Relaxed point defects in Mo2Te4SbAs3 (P3m1)

Each is one defect in a periodic cell, named by the atoms that it adds and removes. Nearby atoms may have rearranged, and its site needn't be the most stable one. Unless it was free, the lattice is the bulk crystal's, which may come from another functional.

One interstitial As atom (As19Mo12Sb6Te24, charge +3), loosely relaxed in r2SCAN+rVV10:
61
Lattice="0 0 11.9033 10.8452 6.2615 0 0 12.523 0" pbc="T T T"
Mo 1.793 1.035 0.013
Mo 3.626 4.194 0.008
Mo 1.802 7.282 0.039
Mo 5.428 7.294 0.041
Mo 9.053 7.317 0.036
Mo 0.016 10.444 0.034
Mo 7.2 10.446 0.041
Mo 5.444 13.567 0.009
Mo 9.033 13.583 0.043
Mo 3.62 10.382 0.062
Mo 10.803 10.468 0.068
Mo 7.291 16.729 0.051
Te 1.823 3.125 1.764
Te 5.433 3.138 1.764
Te 3.616 6.241 1.809
Te 7.254 6.281 1.815
Te 1.797 9.36 1.81
Te 5.421 9.361 1.82
Te 9 9.404 1.812
Te 0.013 12.529 1.811
Te 3.619 12.533 1.761
Te 7.216 12.539 1.808
Te 10.823 12.543 1.821
Te 9.069 15.669 1.817
As 3.613 14.599 4.01
Sb 0.019 4.149 4.912
Sb 3.597 10.456 4.928
Sb 7.214 4.167 4.999
As 1.849 7.222 5.012
As 7.174 10.509 4.997
As 8.935 13.576 5.045
As 5.373 7.21 5.066
As 9.128 7.279 5.062
As 0.031 10.524 5.081
As 3.624 4.071 5.753
As 1.901 13.613 5.764
As 5.334 13.619 5.755
As 3.599 8.252 6.399
As 8.947 11.513 6.372
As 9.12 5.266 6.471
As 1.709 5.334 6.578
Sb 0.01 8.326 6.593
Sb 7.23 8.372 6.585
As 10.699 8.369 6.6
As 1.76 11.338 6.624
As 5.479 11.327 6.577
As 7.384 14.623 6.639
As 5.515 5.337 6.654
Sb 3.621 2.09 7.548
Te 3.615 6.274 10.149
Te 10.836 6.258 10.148
Te 1.756 3.159 10.196
Te 5.486 3.167 10.185
Te 7.248 6.276 10.17
Te 1.816 9.37 10.171
Te 5.412 9.371 10.167
Te 9.023 9.417 10.178
Te 3.614 12.463 10.194
Te 7.244 12.521 10.152
Te 10.823 12.525 10.17
Te 9.06 15.665 10.165

One interstitial As atom (As19Mo12Sb6Te24, charge -1), loosely relaxed in r2SCAN+rVV10:
61
Lattice="0 0 11.9033 10.8452 6.2615 0 0 12.523 0" pbc="T T T"
Mo 1.842 7.312 0.045
Mo 8.999 13.579 0.039
Mo 3.59 4.186 0.102
Mo 5.419 7.254 0.057
Mo 3.597 10.424 0.105
Mo 7.237 10.45 0.095
Mo 10.837 10.398 0.125
Mo 5.425 13.511 0.064
Mo 7.245 16.687 0.104
Mo 8.991 7.309 0.21
Mo 0.004 10.346 0.184
Mo 1.836 13.564 0.215
Te 5.438 9.35 1.824
Te 10.838 12.566 1.792
Te 5.402 15.613 1.827
Te 1.821 3.158 1.923
Te 7.158 6.223 1.897
Te 3.608 6.264 1.852
Te 1.842 9.329 1.902
Te 9.003 9.423 1.92
Te 3.677 12.484 1.902
Te 7.237 12.527 1.854
Te 9.005 15.593 1.893
Te 10.833 18.739 1.969
Sb 10.828 10.689 4.82
As 8.929 7.178 4.878
As 1.912 13.447 4.9
Sb 7.17 16.6 4.948
Sb 3.708 10.34 4.99
As 3.618 4.244 5.198
As 7.226 10.524 5.237
As 10.844 16.712 5.228
As 1.859 7.318 5.325
As 5.334 7.258 5.271
As 5.49 13.532 5.295
As 8.974 13.559 5.374
As 10.843 8.311 5.932
As 9.026 5.289 6.478
As 1.819 11.549 6.489
As 1.822 5.199 6.57
As 5.412 5.19 6.588
As 9.04 11.442 6.629
As 5.453 11.476 6.633
Sb 3.504 2.066 6.694
As 3.642 8.314 6.695
Sb 7.324 8.306 6.676
As 7.201 14.609 6.699
Sb 0.009 8.388 6.882
Te 10.834 7.026 8.323
Te 3.615 6.225 10.176
Te 7.298 6.25 10.237
Te 1.782 9.432 10.221
Te 5.419 9.382 10.229
Te 3.539 12.512 10.246
Te 7.218 12.488 10.172
Te 10.84 12.48 10.226
Te 5.409 15.641 10.242
Te 9.06 15.705 10.221
Te 1.785 3.07 10.273
Te 9.039 9.333 10.263
As 10.842 18.748 10.781

One interstitial As atom (As19Mo12Sb6Te24, charge -3), relaxed in r2SCAN+rVV10:
61
Lattice="0 0 11.9033 10.8452 6.2615 0 0 12.523 0" pbc="T T T"
Mo 7.315 16.733 0.014
Te 3.544 12.502 1.62
Te 0.117 12.569 1.641
Te 5.382 3.16 1.676
Te 1.801 3.313 1.696
Te 3.67 6.304 1.685
Te 1.844 9.384 1.749
Te 9.046 9.453 1.708
Te 7.164 12.549 1.748
Te 10.842 12.59 1.706
Te 7.31 6.311 1.764
Te 5.47 9.373 1.784
Te 9.042 15.658 1.801
As 1.934 1.745 4.326
As 3.302 3.743 4.735
As 1.871 7.214 4.83
As 0.032 10.512 4.876
Sb 7.081 16.598 4.928
As 8.945 13.243 4.967
Sb 10.716 10.029 5.056
Sb 3.64 10.475 5.201
As 5.276 6.884 5.312
As 9.126 7.293 5.258
As 7.049 10.515 5.466
As 5.35 13.586 5.657
As 1.809 5.168 6.196
Sb 10.821 14.525 6.322
As 9.086 17.594 6.31
As 3.486 8.106 6.473
As 7.477 14.479 6.475
As 1.564 11.104 6.72
As 8.96 11.471 6.67
As 1.88 13.526 6.652
Sb 7.114 8.17 6.766
As 5.767 5.106 6.986
As 5.345 11.479 6.974
Sb 4.062 2.953 7.128
As 10.525 8.264 7.078
Te 1.768 3.295 9.965
Te 3.676 6.339 10.067
Te 7.328 6.264 10.124
Te 1.819 9.389 10.077
Te 5.472 9.379 10.057
Te 9.019 9.456 10.118
Te 3.549 12.495 10.143
Te 7.209 12.551 10.09
Te 10.821 12.621 10.086
Te 9.031 15.667 10.091
Te 5.482 3.167 10.17
Te 0.085 12.526 10.169
Mo 1.843 1.344 11.811
Mo 0.003 4.277 11.828
Mo 3.573 4.256 11.795
Mo 5.415 13.562 11.847
Mo 1.834 7.341 11.85
Mo 5.524 7.344 11.858
Mo 9.074 7.358 11.864
Mo 3.681 10.289 11.853
Mo 7.196 10.476 11.873
Mo 8.985 13.617 11.884
Mo 10.842 16.588 11.885

One interstitial As atom (As19Mo12Sb6Te24, charge +2, atomic moments summing to 0.6 μB), loosely relaxed in r2SCAN+rVV10:
61
Lattice="0 0 11.9033 10.8452 6.2615 0 0 12.523 0" pbc="T T T"
Mo 1.828 7.298 0.032
Mo 5.463 7.317 0.023
Mo 9.087 7.342 0.017
Mo 0.054 10.46 0.019
Mo 7.236 10.456 0.033
Mo 1.836 13.58 0.002
Mo 9.068 13.596 0.026
Mo 3.655 10.404 0.057
Mo 10.835 10.482 0.058
Te 3.676 12.567 1.749
Te 5.496 15.693 1.699
Te 0.049 0.031 1.795
Te 1.873 3.156 1.754
Te 3.649 6.249 1.786
Te 0.005 6.292 1.817
Te 7.293 6.294 1.789
Te 1.827 9.378 1.806
Te 5.455 9.379 1.816
Te 9.037 9.414 1.808
Te 7.239 12.559 1.787
Te 9.096 15.691 1.792
As 3.71 14.663 3.981
Sb 7.169 4.138 4.999
As 1.799 7.206 5.022
As 5.313 7.187 5.049
Sb 10.827 10.326 4.995
Sb 3.507 10.476 5.014
As 7.132 10.483 5.017
As 8.882 13.537 5.046
As 9.108 7.252 5.139
As 10.841 16.785 5.16
As 3.56 4.033 5.74
As 5.267 13.589 5.746
As 1.766 13.539 5.792
As 3.557 8.227 6.407
As 8.905 11.489 6.393
As 9.047 5.227 6.521
As 1.673 5.325 6.594
As 5.448 5.304 6.629
Sb 7.164 8.333 6.581
As 5.451 11.308 6.603
As 7.316 14.586 6.628
Sb 10.795 14.554 6.591
As 10.616 8.345 6.76
As 1.693 11.286 6.783
Sb 3.525 2.039 7.517
Te 0.032 0.017 10.139
Te 5.519 3.188 10.133
Te 3.644 6.3 10.131
Te 7.286 6.313 10.137
Te 7.283 12.524 10.131
Te 9.11 15.675 10.138
Te 1.783 3.178 10.181
Te 0.012 6.273 10.161
Te 1.855 9.38 10.168
Te 5.444 9.396 10.158
Te 9.052 9.438 10.167
Te 3.648 12.477 10.178
Mo 3.665 4.216 11.873
Mo 7.337 4.235 11.898
Mo 5.489 13.587 11.87

One interstitial Te atom (As18Mo12Sb6Te25, charge +2), loosely relaxed in r2SCAN+rVV10:
61
Lattice="0 0 11.9033 10.8452 6.2615 0 0 12.523 0" pbc="T T T"
Mo 0.028 4.283 0.023
Mo 3.724 10.405 0.017
Te 5.634 3.253 1.568
Te 0.135 0.077 1.746
Te 1.95 3.225 1.665
Te 3.733 6.276 1.726
Te 7.37 6.317 1.723
Te 3.766 12.593 1.665
Te 7.303 12.616 1.724
Te 9.16 15.751 1.721
Te 0.047 6.344 1.785
Te 1.889 9.401 1.767
Te 5.515 9.393 1.781
Te 9.078 9.461 1.768
Te 3.757 2.17 4.013
As 1.709 7.129 4.988
As 7.003 10.439 4.975
As 8.775 13.487 5.026
As 5.206 7.127 5.051
Sb 10.758 10.175 5.08
Sb 7.018 16.571 5.055
As 9.047 7.163 5.222
Sb 3.336 10.486 5.163
As 10.745 16.773 5.272
As 3.445 4.019 5.997
As 5.205 13.489 6.008
As 1.588 13.424 6.079
As 8.79 11.421 6.35
As 3.437 8.15 6.41
As 8.887 5.139 6.603
As 1.506 5.332 6.649
Sb 7.055 8.303 6.552
Sb 10.707 14.46 6.567
As 5.381 5.303 6.71
As 5.394 11.16 6.688
As 7.287 14.522 6.708
As 10.435 8.282 6.943
As 1.532 11.161 7.019
Sb 3.408 1.967 7.719
Te 5.608 15.759 10.02
Te 0.107 0.068 10.099
Te 1.827 3.246 10.145
Te 0.078 6.316 10.115
Te 3.716 6.351 10.074
Te 7.373 6.39 10.062
Te 1.932 9.39 10.127
Te 5.51 9.43 10.111
Te 9.098 9.502 10.133
Te 3.727 12.483 10.142
Te 7.36 12.565 10.074
Te 9.221 15.715 10.059
Mo 1.915 1.105 11.848
Mo 3.759 4.257 11.785
Mo 7.444 4.297 11.781
Mo 5.567 13.648 11.787
Mo 1.892 7.315 11.898
Mo 5.54 7.353 11.868
Mo 9.165 7.396 11.873
Mo 0.144 10.504 11.867
Mo 7.278 10.504 11.896
Mo 9.138 13.647 11.869

One interstitial Te atom (As18Mo12Sb6Te25, charge -2), loosely relaxed in r2SCAN+rVV10:
61
Lattice="0 0 11.9033 10.8452 6.2615 0 0 12.523 0" pbc="T T T"
Mo 5.381 7.209 0.036
Mo 7.277 10.494 0.04
Mo 9.031 13.639 0.036
Mo 3.537 4.225 0.065
Mo 7.236 4.232 0.088
Mo 1.821 7.316 0.093
Mo 8.766 7.429 0.124
Mo 3.607 10.493 0.108
Mo 10.717 10.58 0.078
Mo 5.464 13.462 0.111
Mo 2.107 13.526 0.17
Mo 10.821 16.655 0.158
Te 5.475 9.348 1.743
Te 5.37 3.121 1.788
Te 1.711 3.18 1.79
Te 10.822 6.382 1.808
Te 10.815 12.635 1.846
Te 3.591 6.249 1.87
Te 7.126 6.261 1.91
Te 1.821 9.396 1.883
Te 8.992 9.478 1.887
Te 7.298 12.525 1.854
Te 8.974 15.662 1.865
Te 3.75 12.475 1.996
As 1.821 1.283 4.682
As 10.663 16.66 4.707
Sb 3.952 10.234 4.772
Sb 7.142 4.174 4.979
Sb 10.818 10.618 4.954
As 3.671 4.301 5.235
As 1.955 7.311 5.238
As 9.057 7.334 5.19
As 5.566 13.549 5.19
As 8.984 13.532 5.305
As 7.341 10.48 5.425
As 5.448 7.289 5.481
As 1.818 11.528 5.568
As 0.155 2.063 6.348
As 9.192 17.716 6.398
As 1.862 5.265 6.587
Sb 0.067 8.543 6.625
As 5.43 11.523 6.579
Sb 3.543 14.538 6.592
As 7.239 14.629 6.64
As 5.424 5.178 6.733
As 3.613 8.409 6.695
As 9.109 11.557 6.76
Sb 7.368 8.333 6.978
Te 1.076 11.982 7.975
Te 3.55 6.25 10.161
Te 7.184 6.243 10.162
Te 5.4 9.389 10.247
Te 9.028 9.446 10.179
Te 3.714 12.508 10.179
Te 7.244 12.552 10.167
Te 10.844 12.61 10.177
Te 9.045 15.744 10.2
Te 1.711 3.099 10.292
Te 1.791 9.413 10.267
Te 5.385 15.625 10.281
Te 10.833 6.41 10.59

One interstitial Te atom (As18Mo12Sb6Te25, charge -4), loosely relaxed in r2SCAN+rVV10:
61
Lattice="0 0 11.9033 10.8452 6.2615 0 0 12.523 0" pbc="T T T"
Mo 0.043 4.354 0.018
Mo 10.757 16.8 0.003
Te 3.548 12.515 1.586
Te 5.389 3.175 1.701
Te 3.667 6.329 1.706
Te 1.862 9.513 1.689
Te 9.075 9.467 1.713
Te 7.251 12.545 1.691
Te 0.03 0.092 1.769
Te 1.814 3.283 1.804
Te 7.3 6.25 1.761
Te 0.013 6.413 1.782
Te 5.575 9.366 1.828
Te 9.012 15.679 1.763
Te 5.214 13.553 4.489
As 10.727 16.692 4.741
As 8.95 7.4 4.809
As 1.858 7.146 4.898
Sb 3.719 10.54 4.918
Sb 7.007 16.42 4.999
As 1.772 1.077 5.079
Sb 10.647 10.488 5.11
As 5.269 7.132 5.154
As 8.743 13.438 5.328
As 3.432 4 5.501
As 6.94 10.498 5.595
As 9.017 5.292 6.105
As 1.577 11.428 6.212
As 3.475 8.243 6.363
As 10.668 8.193 6.385
Sb 10.813 14.655 6.446
As 5.305 5.145 6.621
As 1.689 5.373 6.587
Sb 7.22 8.117 6.685
As 8.877 11.478 6.794
As 7.898 14.999 7.014
As 5.083 10.979 7.136
As 5.484 13.481 7.056
Sb 3.015 2.01 7.221
Te 5.564 9.319 10.03
Te 0.01 0.062 10.086
Te 5.41 3.182 10.084
Te 1.752 3.331 10.089
Te 7.307 6.256 10.116
Te 0.032 6.389 10.091
Te 3.666 6.36 10.137
Te 9.119 9.457 10.143
Te 7.244 12.557 10.093
Te 9.056 15.721 10.121
Te 1.838 9.519 10.174
Te 3.535 12.497 10.23
Mo 7.247 10.441 11.848
Mo 5.448 13.622 11.844
Mo 1.695 1.291 11.86
Mo 3.6 4.232 11.854
Mo 7.237 4.182 11.876
Mo 5.562 7.342 11.896
Mo 9.081 7.34 11.883
Mo 1.816 7.387 11.881
Mo 3.873 10.284 11.868
Mo 9.063 13.633 11.859

One interstitial Te atom (As18Mo12Sb6Te25, charge +1, atomic moments summing to 0.7 μB), loosely relaxed in r2SCAN+rVV10:
61
Lattice="0 0 11.9033 10.8452 6.2615 0 0 12.523 0" pbc="T T T"
Mo 3.698 10.389 0.011
Te 1.899 3.2 1.63
Te 5.586 3.224 1.559
Te 3.722 12.586 1.649
Te 0.112 0.068 1.745
Te 3.707 6.248 1.727
Te 7.345 6.299 1.732
Te 7.27 12.606 1.722
Te 9.13 15.73 1.732
Te 0.029 6.326 1.78
Te 1.866 9.391 1.772
Te 5.497 9.383 1.784
Te 9.071 9.44 1.77
Te 3.729 2.226 3.94
As 1.754 7.138 5.036
As 7.039 10.473 5.037
As 5.237 7.128 5.104
Sb 10.822 10.239 5.085
Sb 3.429 10.511 5.141
As 8.786 13.502 5.086
Sb 7.027 16.576 5.119
As 9.061 7.191 5.179
As 10.771 16.776 5.208
As 3.507 4.057 6.012
As 1.643 13.456 6.01
As 5.269 13.517 5.982
As 3.478 8.196 6.432
As 8.845 11.433 6.399
As 8.952 5.171 6.568
Sb 7.106 8.314 6.567
Sb 10.742 14.505 6.566
As 1.565 5.338 6.715
As 5.422 5.332 6.799
As 5.421 11.207 6.751
As 7.324 14.54 6.795
As 10.482 8.295 6.884
As 1.571 11.187 6.936
Sb 3.459 14.501 7.671
Te 5.578 3.22 10.028
Te 0.067 0.039 10.082
Te 1.791 3.222 10.118
Te 0.054 6.315 10.106
Te 3.693 6.346 10.073
Te 7.346 6.365 10.068
Te 1.902 9.381 10.127
Te 5.492 9.41 10.114
Te 9.069 9.475 10.117
Te 3.688 12.46 10.125
Te 7.345 12.542 10.073
Te 9.192 15.703 10.064
Mo 1.87 1.079 11.82
Mo 3.714 4.247 11.769
Mo 5.537 13.615 11.771
Mo 7.419 16.801 11.789
Mo 1.87 7.308 11.897
Mo 5.52 7.336 11.874
Mo 9.136 7.376 11.873
Mo 0.111 10.486 11.875
Mo 7.268 10.483 11.897
Mo 10.836 10.533 11.898
Mo 9.116 13.635 11.871

One interstitial Te atom (As18Mo12Sb6Te25, charge -1, atomic moments summing to 0.9 μB), loosely relaxed in r2SCAN+rVV10:
61
Lattice="0 0 11.9033 10.8452 6.2615 0 0 12.523 0" pbc="T T T"
Mo 5.381 7.247 0.034
Mo 7.263 10.487 0.034
Mo 9.019 13.629 0.039
Mo 3.576 4.238 0.054
Mo 7.233 4.225 0.087
Mo 1.826 7.32 0.094
Mo 8.799 7.39 0.126
Mo 3.61 10.476 0.103
Mo 10.797 10.542 0.08
Mo 5.475 13.535 0.11
Mo 1.998 13.57 0.157
Mo 10.818 16.657 0.153
Te 5.384 3.149 1.813
Te 1.779 3.207 1.825
Te 10.8 6.353 1.826
Te 5.474 9.363 1.758
Te 10.821 12.617 1.836
Te 3.603 6.271 1.866
Te 7.122 6.268 1.906
Te 1.823 9.397 1.886
Te 9.013 9.471 1.864
Te 3.72 12.507 1.943
Te 7.283 12.526 1.85
Te 8.976 15.653 1.864
As 1.808 1.295 4.688
As 10.636 16.632 4.717
Sb 3.956 10.234 4.785
Sb 7.136 4.189 5.003
Sb 10.816 10.606 4.996
As 1.939 7.299 5.246
As 9.059 7.326 5.202
As 5.553 13.54 5.179
As 3.668 4.305 5.258
As 8.976 13.52 5.298
As 7.326 10.479 5.423
As 5.439 7.28 5.49
As 1.802 11.52 5.513
As 0.151 2.044 6.377
As 9.196 17.712 6.417
As 1.861 5.265 6.614
Sb 0.051 8.526 6.638
As 5.421 11.526 6.586
Sb 3.543 14.53 6.594
As 7.226 14.619 6.623
As 3.6 8.411 6.688
As 5.417 5.179 6.76
As 9.084 11.555 6.767
Sb 7.362 8.335 6.975
Te 1.152 11.927 7.927
Te 1.764 3.122 10.247
Te 7.177 6.247 10.164
Te 0.001 6.334 10.192
Te 3.562 6.277 10.157
Te 5.4 9.403 10.222
Te 9.053 9.434 10.203
Te 3.698 12.534 10.22
Te 7.234 12.557 10.169
Te 9.042 15.728 10.199
Te 5.407 3.129 10.25
Te 1.791 9.412 10.262
Te 10.801 6.369 10.524

One interstitial Te atom (As18Mo12Sb6Te25, charge -3, atomic moments summing to 1 μB), loosely relaxed in r2SCAN+rVV10:
61
Lattice="0 0 11.9033 10.8452 6.2615 0 0 12.523 0" pbc="T T T"
Mo 10.838 10.576 0.025
Mo 10.813 16.746 0.002
Te 3.569 12.542 1.629
Te 5.401 3.172 1.7
Te 3.638 6.308 1.737
Te 1.851 9.45 1.732
Te 9.038 9.455 1.74
Te 7.241 12.549 1.707
Te 0.032 0.077 1.75
Te 1.804 3.26 1.792
Te 7.284 6.269 1.768
Te 0.005 6.384 1.777
Te 5.521 9.383 1.788
Te 9.022 15.681 1.766
Te 5.266 13.575 4.466
As 10.75 16.716 4.8
As 1.856 7.168 4.897
As 8.968 7.387 4.852
Sb 3.702 10.536 4.942
Sb 7.043 16.452 5.01
As 1.763 1.07 5.109
Sb 10.662 10.485 5.081
As 5.284 7.149 5.154
As 8.769 13.454 5.299
As 3.461 4.019 5.443
As 6.957 10.508 5.533
As 9.034 5.296 6.165
As 1.595 11.441 6.277
As 3.48 8.239 6.366
As 10.68 8.22 6.407
As 1.709 5.362 6.548
Sb 10.814 14.652 6.472
As 5.308 5.156 6.606
Sb 7.217 8.156 6.682
As 8.882 11.485 6.747
As 5.483 13.494 7.007
As 7.914 14.987 7.001
As 5.133 10.999 7.104
Sb 3.046 2.063 7.201
Te 0.019 0.048 10.104
Te 5.412 3.181 10.089
Te 1.743 3.307 10.113
Te 3.654 6.33 10.109
Te 7.285 6.269 10.113
Te 0.004 6.351 10.1
Te 5.51 9.336 10.083
Te 1.828 9.465 10.127
Te 9.086 9.451 10.123
Te 7.245 12.559 10.086
Te 9.059 15.717 10.129
Te 3.565 12.53 10.18
Mo 5.451 13.615 11.844
Mo 1.747 1.248 11.862
Mo 3.603 4.244 11.859
Mo 7.241 4.205 11.879
Mo 5.499 7.309 11.9
Mo 9.064 7.35 11.881
Mo 1.825 7.356 11.872
Mo 3.757 10.347 11.87
Mo 7.249 10.459 11.851
Mo 9.051 13.625 11.867

Mo in place of one Sb atom (As18Mo13Sb5Te24, charge +1, atomic moments summing to 1.9 μB), loosely relaxed in r2SCAN+rVV10:
60
Lattice="0 0 11.9033 10.8452 6.2615 0 0 12.523 0" pbc="T T T"
Mo 1.808 1.058 0.109
Mo 0.01 4.182 0.129
Mo 3.614 4.187 0.113
Mo 1.819 7.303 0.114
Mo 5.425 7.306 0.081
Mo 9.063 7.311 0.107
Mo 0.016 10.447 0.074
Mo 3.627 10.445 0.084
Mo 7.252 10.457 0.107
Mo 5.442 13.573 0.071
Mo 9.045 13.564 0.11
Mo 7.246 16.704 0.083
Te 1.809 3.135 1.919
Te 0.004 6.265 1.914
Te 3.634 6.272 1.876
Te 7.23 6.259 1.854
Te 1.814 9.41 1.855
Te 5.422 9.394 1.851
Te 9.041 9.391 1.913
Te 0.01 12.509 1.871
Te 3.635 12.526 1.851
Te 7.222 12.537 1.871
Te 5.44 15.65 1.851
Te 9.05 15.671 1.854
Mo 10.807 10.418 4.143
As 3.676 4.19 5.069
As 9.017 7.225 5.061
As 1.854 7.349 5.063
As 7.155 10.464 5.066
As 1.806 13.486 5.066
As 8.969 13.596 5.065
Sb 3.599 10.435 5.222
Sb 7.216 16.673 5.221
As 5.359 7.261 5.349
As 5.468 13.526 5.326
As 10.835 16.755 5.327
As 1.582 5.089 5.97
As 10.837 8.573 5.998
As 9.233 11.356 6.011
Sb 3.511 2.128 6.713
As 5.262 5.198 6.668
As 9.102 5.336 6.653
As 3.523 8.215 6.66
Sb 7.319 8.401 6.705
As 5.56 11.478 6.661
As 1.713 11.605 6.669
As 7.295 14.457 6.669
Sb 10.83 14.497 6.708
Te 0.015 0.026 10.219
Te 1.799 3.152 10.247
Te 5.422 3.153 10.22
Te 0.01 6.25 10.248
Te 3.602 6.256 10.227
Te 7.255 6.273 10.224
Te 1.824 9.384 10.22
Te 5.449 9.408 10.224
Te 9.065 9.409 10.249
Te 3.613 12.535 10.221
Te 7.262 12.522 10.217
Te 9.051 15.647 10.219

Mo in place of one Sb atom (As18Mo13Sb5Te24, charge -1), loosely relaxed in r2SCAN+rVV10:
60
Lattice="0 0 11.9033 10.8452 6.2615 0 0 12.523 0" pbc="T T T"
Mo 5.396 7.289 0.118
Mo 3.614 10.443 0.109
Mo 0.002 10.461 0.105
Mo 5.451 13.555 0.105
Mo 7.235 16.693 0.107
Mo 3.605 4.174 0.165
Mo 1.802 7.302 0.159
Mo 9.04 7.309 0.16
Mo 7.233 10.438 0.16
Mo 1.809 13.566 0.154
Mo 9.038 13.566 0.153
Mo 0.007 4.177 0.264
Te 7.197 6.243 1.887
Te 3.608 6.264 1.922
Te 1.801 9.431 1.884
Te 5.39 9.373 1.886
Te 0.004 12.523 1.913
Te 3.649 12.513 1.884
Te 7.236 12.526 1.915
Te 5.452 15.631 1.883
Te 9.043 15.685 1.884
Te 1.846 3.099 2.014
Te 0 6.308 2.012
Te 9.005 9.373 2.012
Mo 10.843 10.436 3.798
As 3.78 4.195 5.016
As 8.976 7.172 4.993
As 1.904 7.439 5.015
As 7.091 10.447 4.991
As 1.866 13.432 5
As 8.958 13.682 4.999
Sb 7.212 4.17 5.268
Sb 3.602 10.426 5.266
As 5.484 13.529 5.304
As 10.842 16.763 5.321
As 5.375 7.279 5.359
As 0.003 2.352 5.63
As 1.579 5.085 5.628
As 9.271 11.348 5.632
Sb 3.514 2.145 6.659
As 5.262 5.231 6.708
As 9.131 5.357 6.666
Sb 0.001 8.223 6.671
As 3.544 8.205 6.704
Sb 7.368 8.426 6.67
As 5.595 11.492 6.656
As 1.712 11.62 6.679
As 7.305 14.451 6.668
Te 3.615 12.531 10.248
Te 9.045 15.647 10.247
Te 1.774 3.148 10.329
Te 5.409 3.133 10.253
Te -0.001 6.219 10.328
Te 3.576 6.238 10.271
Te 7.227 6.269 10.259
Te 10.842 6.298 10.262
Te 1.803 9.387 10.252
Te 5.426 9.387 10.259
Te 9.074 9.414 10.336
Te 7.261 12.503 10.258

Mo in place of one Sb atom (As18Mo13Sb5Te24, charge -3), loosely relaxed in r2SCAN+rVV10:
60
Lattice="0 0 11.9033 10.8452 6.2615 0 0 12.523 0" pbc="T T T"
Mo 7.241 4.18 0.09
Mo 5.386 7.282 0.109
Mo 3.628 10.44 0.088
Mo 5.459 13.539 0.103
Mo 8.98 13.603 0.148
Mo 10.842 16.731 0.104
Mo 3.647 4.21 0.152
Mo 1.85 7.323 0.152
Mo 9.047 7.257 0.155
Mo 7.199 10.47 0.155
Mo 1.809 13.495 0.15
Mo 10.836 10.437 0.391
Te 7.187 6.24 1.877
Te 3.614 6.266 1.929
Te 1.814 9.446 1.87
Te 5.387 9.366 1.875
Te 0.003 12.51 1.92
Te 3.667 12.491 1.879
Te 7.229 12.531 1.921
Te 5.468 15.628 1.865
Te 9.035 15.708 1.883
Te 1.884 3.083 2.002
Te 8.944 9.338 2.032
Te 10.843 12.613 2.001
Mo 10.837 10.439 3.657
As 3.77 4.205 4.992
As 8.997 7.167 4.983
As 1.908 7.426 5.005
As 7.1 10.468 4.989
As 1.852 13.433 4.987
As 8.954 13.668 5.002
Sb 7.213 4.17 5.297
Sb 3.598 10.432 5.303
As 5.485 13.525 5.335
As 5.381 7.288 5.359
As 10.838 16.757 5.357
As 0.007 2.427 5.581
As 1.514 5.047 5.578
As 9.34 11.312 5.595
Sb 3.493 2.161 6.646
As 5.238 5.234 6.705
As 9.132 5.375 6.693
Sb 0.007 8.194 6.672
As 3.537 8.189 6.711
Sb 7.39 8.435 6.651
As 5.61 11.487 6.689
As 1.701 11.648 6.698
As 7.315 14.441 6.692
Te 1.798 9.387 10.25
Te 3.623 12.529 10.236
Te 7.257 12.5 10.244
Te 9.045 15.656 10.234
Te 3.573 6.243 10.253
Te 7.235 6.277 10.251
Te 10.838 6.291 10.252
Te 5.445 9.387 10.252
Te 5.411 15.645 10.255
Te 1.737 3.157 10.404
Te 9.1 9.43 10.398
Te 10.834 12.452 10.401

Mo in place of one Sb atom (As18Mo13Sb5Te24, charge -2, atomic moments summing to 0.8 μB), loosely relaxed in r2SCAN+rVV10:
60
Lattice="0 0 11.9033 10.8452 6.2615 0 0 12.523 0" pbc="T T T"
Mo 1.827 1.056 0.115
Mo 0.004 4.176 0.13
Mo 3.597 4.206 0.123
Mo 1.826 7.278 0.122
Mo 5.399 7.293 0.085
Mo 9.055 7.282 0.115
Mo 0.016 10.456 0.077
Mo 3.639 10.457 0.086
Mo 7.222 10.462 0.117
Mo 5.451 13.569 0.077
Mo 9.063 13.581 0.116
Mo 7.261 16.707 0.084
Te 1.823 9.413 1.844
Te 5.445 15.659 1.844
Te 1.794 3.156 1.949
Te 0.021 6.242 1.938
Te 3.623 6.266 1.898
Te 7.214 6.256 1.853
Te 5.412 9.382 1.857
Te 9.035 9.383 1.904
Te 0.023 12.521 1.871
Te 3.651 12.534 1.857
Te 7.243 12.547 1.872
Te 9.064 15.682 1.859
Mo 10.808 10.418 4.035
As 9.004 7.205 5.028
As 1.866 7.377 5.043
As 7.128 10.46 5.037
As 3.71 4.19 5.057
As 1.817 13.448 5.064
As 8.94 13.626 5.056
Sb 7.202 4.16 5.26
Sb 3.59 10.428 5.262
As 5.475 13.523 5.343
As 10.837 16.762 5.342
As 5.354 7.263 5.364
As 1.571 5.083 5.88
As 10.835 8.599 5.879
As 9.256 11.342 5.881
Sb 3.505 2.13 6.708
As 5.249 5.213 6.71
As 9.109 5.351 6.675
As 3.518 8.199 6.697
Sb 7.342 8.411 6.693
As 5.574 11.476 6.684
As 1.711 11.597 6.712
As 7.289 14.465 6.702
Sb 10.828 14.486 6.697
Te 0.024 0.03 10.231
Te 5.423 3.152 10.239
Te 3.595 6.248 10.227
Te 7.239 6.271 10.227
Te 1.827 9.383 10.239
Te 5.437 9.397 10.229
Te 3.625 12.539 10.224
Te 7.271 12.53 10.233
Te 9.057 15.651 10.222
Te 1.797 3.146 10.257
Te 0.01 6.243 10.259
Te 9.044 9.395 10.267
